Relaxed structures from a DFT study of HNCO adsorbed on hydroxylated α-Al2O3(0001), with 15.3 bridging OH per nm²

They can include metastable forms and reference structures, such as a clean host or a free molecule. Learned potentials proposed many of the starting structures, and made any amorphous part.

The free adsorbate (1 C, 1 H, 1 N and 1 O atoms), relaxed in r2SCAN+rVV10:
4
pbc="F F F"
N -0.631 0.348 -0.282
C 0.478 0.03 0.091
O 1.59 -0.131 0.398
H -1.437 -0.247 -0.206

A slab (49 Al, 1 C, 22 H, 1 N and 85 O atoms), relaxed in r2SCAN+rVV10 with the first 35 atoms held:
158
Lattice="12.5758 0 0 -6.2879 10.891 0 0 0 28" pbc="T T F"
Al 0.001 0 5
Al 8.085 1.556 5
Al 3.594 3.112 5
Al -0.897 4.668 5
Al 7.187 6.224 5
Al 2.696 7.78 5
Al -1.796 9.335 5
O 11.002 0.59 5.137
O 1.299 1.069 5.137
O 3.871 1.453 5.137
O 6.511 2.146 5.137
O 9.383 2.625 5.137
O -0.621 3.009 5.137
O 2.019 3.702 5.137
O 4.892 4.181 5.137
O 7.464 4.565 5.137
O -2.472 5.258 5.137
O 0.401 5.737 5.137
O 2.972 6.121 5.137
O 5.612 6.814 5.137
O -4.091 7.293 5.137
O -1.519 7.677 5.137
O 1.121 8.369 5.137
O 3.994 8.848 5.137
O 6.565 9.233 5.137
O -3.37 9.925 5.137
O -0.498 10.404 5.137
O 2.074 10.789 5.137
Al 5.391 1.038 6.002
Al 0.899 2.594 6.002
Al 8.984 4.149 6.002
Al 4.492 5.705 6.002
Al 0.001 7.261 6.002
Al -4.49 8.817 6.002
Al 3.594 10.373 6.002
Al 2.697 0.519 6.28
Al 10.779 2.075 6.281
Al 6.289 3.631 6.281
Al 1.797 5.187 6.282
Al -2.694 6.743 6.281
Al 5.39 8.298 6.281
Al 0.899 9.854 6.281
O 4.276 0.065 7.28
O 6.789 0.559 7.277
O 9.6 0.933 7.28
O -0.217 1.621 7.282
O 2.297 2.115 7.279
O 5.106 2.489 7.278
O 7.868 3.178 7.279
O 10.383 3.671 7.278
O 0.613 4.044 7.281
O 3.376 4.733 7.281
O 5.89 5.227 7.278
O 8.699 5.601 7.278
O -1.114 6.289 7.28
O 1.399 6.782 7.279
O 4.207 7.157 7.279
O 6.97 7.845 7.28
O -3.092 8.338 7.278
O -0.283 8.712 7.279
O 2.48 9.401 7.28
O 4.992 9.896 7.279
O -4.774 10.268 7.278
Al -6.285 10.89 8.144
Al 8.084 1.555 8.15
Al 3.595 3.111 8.152
Al -0.899 4.668 8.153
Al 7.187 6.222 8.151
Al 2.696 7.779 8.153
Al -1.793 9.334 8.152
Al 5.388 1.038 8.611
Al 0.897 2.596 8.611
Al 8.979 4.153 8.611
Al 4.488 5.706 8.612
Al -0.001 7.261 8.614
Al -4.49 8.815 8.61
Al 3.59 10.375 8.614
O 8.359 0.122 9.462
O 11.189 0.48 9.479
O 1.114 0.963 9.468
O 3.869 1.677 9.462
O 6.694 2.034 9.465
O 9.194 2.521 9.46
O -0.624 3.227 9.47
O 2.202 3.59 9.469
O 4.705 4.075 9.465
O 7.46 4.789 9.463
O -2.287 5.146 9.465
O 0.215 5.629 9.468
O 2.972 6.346 9.466
O 5.794 6.702 9.467
O 8.299 7.187 9.465
O -1.521 7.899 9.464
O 1.306 8.257 9.467
O 3.809 8.746 9.467
O 6.563 9.454 9.459
O -3.184 9.813 9.466
O -0.683 10.299 9.466
Al 2.706 0.518 10.387
Al 10.766 2.079 10.381
Al 6.288 3.629 10.389
Al 1.801 5.186 10.393
Al -2.694 6.74 10.389
Al 5.387 8.294 10.387
Al 0.901 9.853 10.39
Al 12.571 0.002 10.705
Al 8.06 1.575 10.721
Al 3.572 3.134 10.724
Al -0.917 4.689 10.726
Al 7.162 6.243 10.722
Al 2.673 7.801 10.726
Al -1.815 9.354 10.724
O 6.936 0.445 11.608
O 9.606 1.111 11.567
O -0.383 1.55 11.623
O 2.442 2.001 11.605
H 0.368 2.176 11.625
O 5.112 2.654 11.566
O 7.659 3.098 11.622
O -2.054 3.558 11.591
H 8.408 3.718 11.642
O 0.622 4.205 11.57
O 3.17 4.653 11.627
O 6.033 5.113 11.603
O 8.703 5.769 11.57
O -1.322 6.207 11.629
O 1.546 6.667 11.608
O 4.213 7.339 11.578
O 6.765 7.768 11.621
O -2.944 8.223 11.608
H 7.525 8.375 11.639
O -0.275 8.877 11.566
O 2.269 9.323 11.625
O 5.161 9.788 11.624
O -4.758 10.432 11.561
O -2.217 10.877 11.626
H 4.825 0.599 11.652
H 3.923 5.268 11.658
H -0.57 6.823 11.654
H 3.021 9.938 11.66
H 7.313 0.168 12.446
H 2.818 1.724 12.444
H 6.402 4.843 12.447
H 1.923 6.397 12.448
H -2.561 7.945 12.443
H 5.569 9.441 12.423
H 9.726 1.341 12.492
H 5.284 2.896 12.476
H -1.807 3.354 12.494
H 0.789 4.452 12.48
H 8.861 6.029 12.477
H 4.357 7.61 12.486
H -0.099 9.115 12.476
H -4.566 10.634 12.476
H 11.723 1.32 13.086
N 11.285 1.147 14.049
C 11.062 0.026 14.442
O 4.531 9.864 14.898

A slab (49 Al, 1 C, 22 H, 1 N and 85 O atoms), relaxed in r2SCAN+rVV10 with the first 35 atoms held:
158
Lattice="12.5758 0 0 -6.2879 10.891 0 0 0 28" pbc="T T F"
Al 0.001 0 5
Al 8.085 1.556 5
Al 3.594 3.112 5
Al -0.897 4.668 5
Al 7.187 6.224 5
Al 2.696 7.78 5
Al -1.796 9.335 5
O 11.002 0.59 5.137
O 1.299 1.069 5.137
O 3.871 1.453 5.137
O 6.511 2.146 5.137
O 9.383 2.625 5.137
O -0.621 3.009 5.137
O 2.019 3.702 5.137
O 4.892 4.181 5.137
O 7.464 4.565 5.137
O -2.472 5.258 5.137
O 0.401 5.737 5.137
O 2.972 6.121 5.137
O 5.612 6.814 5.137
O -4.091 7.293 5.137
O -1.519 7.677 5.137
O 1.121 8.369 5.137
O 3.994 8.848 5.137
O 6.565 9.233 5.137
O -3.37 9.925 5.137
O -0.498 10.404 5.137
O 2.074 10.789 5.137
Al 5.391 1.038 6.002
Al 0.899 2.594 6.002
Al 8.984 4.149 6.002
Al 4.492 5.705 6.002
Al 0.001 7.261 6.002
Al -4.49 8.817 6.002
Al 3.594 10.373 6.002
Al 2.695 0.52 6.28
Al 10.78 2.075 6.281
Al 6.289 3.631 6.282
Al 1.797 5.187 6.281
Al -2.695 6.742 6.281
Al 5.39 8.298 6.281
Al 0.9 9.854 6.28
O 4.275 0.066 7.282
O 6.788 0.559 7.279
O 9.597 0.933 7.278
O -0.216 1.622 7.279
O 2.298 2.115 7.278
O 5.105 2.488 7.281
O 7.868 3.177 7.281
O 10.381 3.671 7.278
O 0.614 4.045 7.278
O 3.377 4.733 7.28
O 5.891 5.226 7.279
O 8.699 5.601 7.279
O -1.114 6.289 7.28
O 1.399 6.783 7.278
O 4.208 7.156 7.279
O 6.971 7.845 7.281
O -3.092 8.34 7.279
O -0.283 8.713 7.278
O 2.479 9.4 7.28
O 4.992 9.894 7.277
O -4.773 10.268 7.28
Al 0 -0.001 8.15
Al -1.794 9.334 8.144
Al 8.086 1.555 8.152
Al 3.593 3.112 8.152
Al -0.898 4.667 8.151
Al 7.187 6.223 8.153
Al 2.698 7.778 8.152
Al 5.388 1.04 8.611
Al 0.894 2.597 8.61
Al 8.979 4.15 8.612
Al 4.49 5.705 8.613
Al 0.001 7.259 8.61
Al -4.494 8.819 8.614
Al 3.591 10.373 8.611
O 8.36 0.121 9.462
O 11.185 0.478 9.465
O 1.109 0.965 9.46
O 3.867 1.671 9.47
O 6.693 2.034 9.469
O 9.196 2.519 9.465
O -0.624 3.233 9.462
O 2.204 3.59 9.465
O 4.706 4.073 9.468
O 7.463 4.79 9.466
O -2.291 5.146 9.467
O 0.214 5.631 9.465
O 2.97 6.343 9.464
O 5.797 6.701 9.467
O 8.3 7.191 9.467
O -1.522 7.898 9.46
O 1.306 8.257 9.466
O 3.808 8.743 9.466
O 6.563 9.457 9.462
O -3.184 9.815 9.479
O -0.684 10.298 9.468
Al 2.681 0.523 10.381
Al 10.779 2.073 10.389
Al 6.292 3.63 10.392
Al 1.798 5.184 10.389
Al -2.697 6.738 10.388
Al 5.392 8.297 10.389
Al 0.909 9.853 10.387
Al 12.551 0.019 10.72
Al 8.064 1.578 10.724
Al 3.574 3.133 10.726
Al -0.922 4.687 10.722
Al 7.163 6.245 10.726
Al 2.675 7.798 10.724
Al -1.802 9.337 10.705
O 6.934 0.445 11.605
H 4.856 0.621 11.626
O 9.603 1.098 11.566
O -0.425 1.542 11.622
O 2.437 2.002 11.591
H 0.324 2.162 11.641
O 5.113 2.649 11.57
O 7.661 3.098 11.627
O -2.051 3.557 11.604
O 0.618 4.213 11.569
O 3.169 4.651 11.629
O 6.036 5.111 11.608
O 8.704 5.782 11.577
O -1.32 6.212 11.622
O 1.547 6.667 11.608
H -0.56 6.818 11.641
O 4.216 7.322 11.566
O 6.76 7.767 11.625
O -2.924 8.233 11.626
O -0.267 8.876 11.561
O 2.274 9.321 11.626
O 5.14 9.78 11.608
O -4.767 10.447 11.567
O -2.181 10.884 11.624
H 8.414 3.712 11.658
H 3.921 5.267 11.654
H 7.511 8.382 11.662
H 3.028 9.934 11.653
H 7.31 0.168 12.444
H -1.68 3.286 12.446
H 6.413 4.841 12.448
H 1.931 6.388 12.443
H -2.516 7.889 12.425
H 5.517 9.503 12.446
H 9.776 1.341 12.476
H 2.684 1.797 12.494
H 5.28 2.895 12.48
H 0.778 4.471 12.477
H 8.848 6.05 12.486
H 4.392 7.56 12.476
H -0.077 9.084 12.476
H -4.649 10.686 12.49
H -2.653 10.66 13.091
N -3.093 10.507 14.057
C -3.359 9.399 14.46
O -3.643 8.363 14.927

A slab (49 Al, 1 C, 22 H, 1 N and 85 O atoms), relaxed in r2SCAN+rVV10 with the first 35 atoms held:
158
Lattice="12.5758 0 0 -6.2879 10.891 0 0 0 28" pbc="T T F"
Al 0.001 0 5
Al 8.085 1.556 5
Al 3.594 3.112 5
Al -0.897 4.668 5
Al 7.187 6.224 5
Al 2.696 7.78 5
Al -1.796 9.335 5
O 11.002 0.59 5.137
O 1.299 1.069 5.137
O 3.871 1.453 5.137
O 6.511 2.146 5.137
O 9.383 2.625 5.137
O -0.621 3.009 5.137
O 2.019 3.702 5.137
O 4.892 4.181 5.137
O 7.464 4.565 5.137
O -2.472 5.258 5.137
O 0.401 5.737 5.137
O 2.972 6.121 5.137
O 5.612 6.814 5.137
O -4.091 7.293 5.137
O -1.519 7.677 5.137
O 1.121 8.369 5.137
O 3.994 8.848 5.137
O 6.565 9.233 5.137
O -3.37 9.925 5.137
O -0.498 10.404 5.137
O 2.074 10.789 5.137
Al 5.391 1.038 6.002
Al 0.899 2.594 6.002
Al 8.984 4.149 6.002
Al 4.492 5.705 6.002
Al 0.001 7.261 6.002
Al -4.49 8.817 6.002
Al 3.594 10.373 6.002
Al 2.696 0.519 6.281
Al 10.78 2.074 6.281
Al 6.289 3.631 6.282
Al 1.798 5.187 6.281
Al -2.695 6.743 6.28
Al 5.39 8.299 6.281
Al 0.899 9.854 6.281
O 4.276 0.065 7.281
O 6.789 0.559 7.279
O 9.598 0.934 7.279
O -0.216 1.622 7.28
O 2.298 2.115 7.278
O 5.107 2.489 7.279
O 7.869 3.178 7.282
O 10.381 3.672 7.278
O 0.615 4.045 7.278
O 3.377 4.733 7.28
O 5.891 5.226 7.278
O 8.7 5.601 7.28
O -1.115 6.289 7.281
O 1.399 6.782 7.279
O 4.208 7.156 7.279
O 6.97 7.845 7.28
O -3.092 8.338 7.279
O -0.284 8.711 7.28
O 2.478 9.4 7.281
O 4.992 9.895 7.278
O -4.775 10.268 7.279
Al -0.896 4.666 8.142
Al 0 0 8.152
Al 8.086 1.554 8.153
Al 3.595 3.11 8.152
Al 7.186 6.222 8.15
Al 2.697 7.778 8.153
Al -1.796 9.335 8.151
Al 5.388 1.038 8.613
Al 0.899 2.593 8.611
Al 8.979 4.15 8.613
Al 4.488 5.705 8.613
Al 0 7.262 8.608
Al -4.496 8.821 8.611
Al 3.591 10.373 8.613
O 8.361 0.122 9.464
O 11.185 0.479 9.467
O 1.113 0.964 9.466
O 3.869 1.675 9.464
O 6.695 2.034 9.468
O 9.198 2.522 9.469
O -0.626 3.231 9.457
O 2.204 3.59 9.466
O 4.707 4.075 9.465
O 7.463 4.79 9.466
O -2.288 5.149 9.473
O 0.215 5.632 9.467
O 2.969 6.344 9.464
O 5.796 6.701 9.467
O 8.296 7.189 9.464
O -1.521 7.895 9.468
O 1.304 8.255 9.468
O 3.806 8.742 9.466
O 6.562 9.456 9.464
O -3.185 9.813 9.467
O -0.683 10.297 9.467
Al 2.696 0.517 10.39
Al 10.779 2.072 10.393
Al 6.29 3.629 10.391
Al 1.805 5.184 10.395
Al -2.707 6.746 10.379
Al 5.389 8.297 10.392
Al 0.903 9.853 10.388
Al 12.553 0.02 10.723
Al 8.062 1.576 10.726
Al 3.573 3.13 10.723
Al -0.909 4.672 10.7
Al 7.16 6.243 10.721
Al 2.674 7.799 10.726
Al -1.815 9.36 10.722
O 6.936 0.441 11.608
O 9.604 1.108 11.571
O -0.424 1.543 11.624
O 2.444 2 11.607
H 0.33 2.157 11.648
O 5.114 2.654 11.568
O 7.66 3.098 11.629
O -2.036 3.571 11.615
O 0.624 4.21 11.558
O 3.173 4.651 11.626
O 6.039 5.112 11.608
O 8.709 5.778 11.576
O -1.289 6.223 11.617
O 1.551 6.666 11.616
H -0.546 6.857 11.565
O 4.214 7.323 11.567
O 6.764 7.765 11.626
O -2.945 8.225 11.6
H 7.51 8.387 11.645
O -0.276 8.87 11.568
O 2.27 9.321 11.624
O 5.136 9.781 11.605
O -4.77 10.435 11.569
O -2.22 10.875 11.629
H 4.819 0.602 11.655
H 8.414 3.71 11.659
H 3.925 5.265 11.656
H 3.025 9.933 11.653
H 7.317 0.163 12.444
H 2.821 1.728 12.447
H 6.414 4.835 12.447
H 1.946 6.396 12.45
H 5.504 9.506 12.448
H 9.772 1.351 12.481
H 5.28 2.9 12.477
H -1.655 3.294 12.452
H 0.781 4.41 12.482
H 8.822 6.063 12.483
H 4.374 7.555 12.482
H -2.602 7.99 12.465
H -0.096 9.115 12.475
H -4.607 10.69 12.476
H -1.061 5.891 13.201
N -0.71 5.718 14.179
C 0.319 6.199 14.59
O 1.307 6.606 15.072

A slab (49 Al, 1 C, 22 H, 1 N and 85 O atoms), relaxed in r2SCAN+rVV10 with the first 35 atoms held:
158
Lattice="12.5758 0 0 -6.2879 10.891 0 0 0 28" pbc="T T F"
Al 0.001 0 5
Al 8.085 1.556 5
Al 3.594 3.112 5
Al -0.897 4.668 5
Al 7.187 6.224 5
Al 2.696 7.78 5
Al -1.796 9.335 5
O 11.002 0.59 5.137
O 1.299 1.069 5.137
O 3.871 1.453 5.137
O 6.511 2.146 5.137
O 9.383 2.625 5.137
O -0.621 3.009 5.137
O 2.019 3.702 5.137
O 4.892 4.181 5.137
O 7.464 4.565 5.137
O -2.472 5.258 5.137
O 0.401 5.737 5.137
O 2.972 6.121 5.137
O 5.612 6.814 5.137
O -4.091 7.293 5.137
O -1.519 7.677 5.137
O 1.121 8.369 5.137
O 3.994 8.848 5.137
O 6.565 9.233 5.137
O -3.37 9.925 5.137
O -0.498 10.404 5.137
O 2.074 10.789 5.137
Al 5.391 1.038 6.002
Al 0.899 2.594 6.002
Al 8.984 4.149 6.002
Al 4.492 5.705 6.002
Al 0.001 7.261 6.002
Al -4.49 8.817 6.002
Al 3.594 10.373 6.002
Al 2.695 0.519 6.281
Al 10.78 2.075 6.282
Al 6.289 3.632 6.282
Al 1.797 5.187 6.281
Al -2.695 6.742 6.281
Al 5.391 8.298 6.281
Al 0.899 9.854 6.281
O 4.277 0.066 7.281
O 6.79 0.561 7.281
O 9.597 0.932 7.281
O -0.217 1.621 7.279
O 2.298 2.115 7.276
O 5.108 2.489 7.282
O 7.867 3.176 7.284
O 10.381 3.671 7.278
O 0.614 4.045 7.277
O 3.378 4.733 7.279
O 5.891 5.227 7.278
O 8.699 5.6 7.279
O -1.114 6.29 7.281
O 1.399 6.783 7.278
O 4.209 7.156 7.278
O 6.97 7.844 7.281
O -3.092 8.337 7.276
O -0.283 8.714 7.28
O 2.478 9.401 7.282
O 4.992 9.894 7.278
O -4.775 10.267 7.277
Al 2.698 7.777 8.149
Al -1.798 9.333 8.148
Al 8.087 1.555 8.155
Al 3.593 3.112 8.151
Al -0.897 4.666 8.152
Al 7.188 6.222 8.153
Al -6.287 10.89 8.152
Al 5.386 1.042 8.609
Al 0.896 2.594 8.611
Al 8.982 4.152 8.613
Al 4.491 5.704 8.612
Al -0.002 7.26 8.61
Al -4.495 8.817 8.612
Al 3.593 10.373 8.612
O 8.36 0.121 9.473
O 11.185 0.478 9.467
O 1.108 0.96 9.459
O 3.865 1.676 9.463
O 6.693 2.025 9.486
O 9.197 2.52 9.466
O -0.622 3.235 9.461
O 2.204 3.593 9.459
O 4.707 4.075 9.466
O 7.462 4.789 9.464
O -2.288 5.149 9.468
O 0.215 5.633 9.465
O 2.97 6.343 9.462
O 5.797 6.7 9.467
O 8.3 7.188 9.467
O -1.517 7.904 9.463
O 1.305 8.255 9.467
O 3.807 8.741 9.465
O 6.563 9.455 9.465
O -3.186 9.812 9.461
O -0.676 10.307 9.469
Al 2.683 0.516 10.386
Al 10.787 2.077 10.387
Al 6.29 3.633 10.39
Al 1.797 5.182 10.388
Al -2.693 6.745 10.391
Al 5.393 8.296 10.388
Al 0.903 9.846 10.37
Al 12.553 0.019 10.727
Al 8.074 1.586 10.73
Al 3.568 3.128 10.722
Al -0.92 4.692 10.724
Al 7.165 6.245 10.726
Al 2.676 7.789 10.721
Al -1.814 9.358 10.715
H 4.774 0.665 11.555
O 9.617 1.108 11.569
O -0.42 1.546 11.621
O 2.422 2.007 11.578
H 0.339 2.154 11.638
O 5.114 2.646 11.568
O 7.662 3.104 11.626
O -2.045 3.56 11.607
O 0.62 4.216 11.566
O 3.171 4.649 11.626
O 6.037 5.11 11.61
O 8.707 5.773 11.569
O -1.32 6.215 11.626
O 1.546 6.668 11.606
O 4.217 7.319 11.564
O 6.761 7.766 11.627
O -2.938 8.234 11.609
O -0.269 8.9 11.569
O 2.292 9.323 11.62
O 5.134 9.779 11.606
H 3.075 9.903 11.62
O -4.769 10.437 11.573
O -2.217 10.89 11.595
O 7.013 0.433 11.707
H 8.412 3.722 11.655
H 3.923 5.264 11.651
H -0.565 6.825 11.654
H 7.511 8.385 11.655
H 7.611 0.006 12.336
H -1.66 3.282 12.441
H 6.418 4.831 12.446
H 1.92 6.39 12.445
H -2.559 7.955 12.445
H 5.509 9.506 12.447
H 9.788 1.362 12.475
H 2.648 1.78 12.484
H 5.258 2.92 12.475
H 0.793 4.451 12.477
H 8.875 6.016 12.479
H 4.392 7.552 12.475
H -0.122 9.177 12.474
H -4.582 10.673 12.483
H 6.067 0.873 13.187
N 5.574 0.965 14.092
C 4.373 0.9 14.185
O 3.221 0.886 14.411
